Computed properties of HfAg3S4 (P-43m)

The starting structure is a guess, made by putting other elements into a known structure and scaling its cell.

How was it computed?
Structure relaxed by r2SCAN in our DFT code. Relaxed separately: the hybrid HSE06 (our DFT code), PBEsol (our DFT code) and the machine-learned potential PET-OMat-S.

Computing times, on virtual CPUs of a shared AMD EPYC server
Method | k-points | One run
r2SCAN (our DFT code) | 6×6×6 | 61 s on 1 CPU
r2SCAN (VASP) | 6×6×6 | not given
PBEsol (our DFT code) | 6×6×6 | 34 s on 1 CPU
SCAN (GPAW) | 6×6×6 | not given
mBEEF (VASP) | 6×6×6 | not given
HISS (our DFT code) | 5×5×5 | 51 s on 4 CPUs
HSE06 (our DFT code) | 5×5×5 | 44 s on 4 CPUs
PET-OMat-S | n/a | under 1 s on 1 CPU
One run is the wall time to compute the 8-atom cell from scratch, at fixed geometry with those k-points, plus any analysis of its bands, orbitals and charges, which differs between methods.

The formation energy's elemental references include the S8 molecule. HSE06 tends to make a metal's bands too wide and its moments too large, so a GGA is often nearer to measurement. The density of states is a broadened average over interpolated bands, and can be 20% or more from the value at the Fermi level itself.

Where are the atoms?
The crystal is cubic, P-43m (No. 215), with a = 6.109 Å. Its sites are S 4e (0.274, 0.274, 0.274); Ag 3c (0, 1/2, 1/2); Hf 1b (1/2, 1/2, 1/2).

What does the calculation predict?
Formation energy (eV/atom): r2SCAN gives −0.615, HSE06 gives −0.584, PBEsol gives −0.510, PET-OMat-S gives −0.552
Volume per atom (Å³): r2SCAN gives 28.50, HSE06 gives 29.32, PBEsol gives 26.99, PET-OMat-S gives 28.86
Bulk modulus (GPa): HSE06 gives 23, PBEsol gives 27, PET-OMat-S gives 22
Density of states at E_F (states/eV per atom): r2SCAN gives 0.76, HSE06 gives 0.60, PBEsol gives 0.85
Shear modulus (GPa): HSE06 gives 10, PBEsol gives 10, PET-OMat-S gives 18
Debye temperature from elasticity (K): HSE06 gives 160, PBEsol gives 161, PET-OMat-S gives 212

It has no band gap in r2SCAN, and the states at the Fermi level are mainly S p and Ag d. It has none in HISS or HSE06 either. Local-orbital vdW-DF2 in the program SIESTA disagrees on the volume per atom, giving 32.26 Å³.

What is known of its stability?
At 0 K, r2SCAN finds no imaginary vibration at the zone centre.